Relaxed crystal structures

NpGa3 (Pm-3m), relaxed in r2SCAN:
{"group": "Pm-3m", "cell": {"a": 4.262}, "sites": [["Np", "1a", 0, 0, 0], ["Ga", "3c", 0, 0.5, 0.5]]}
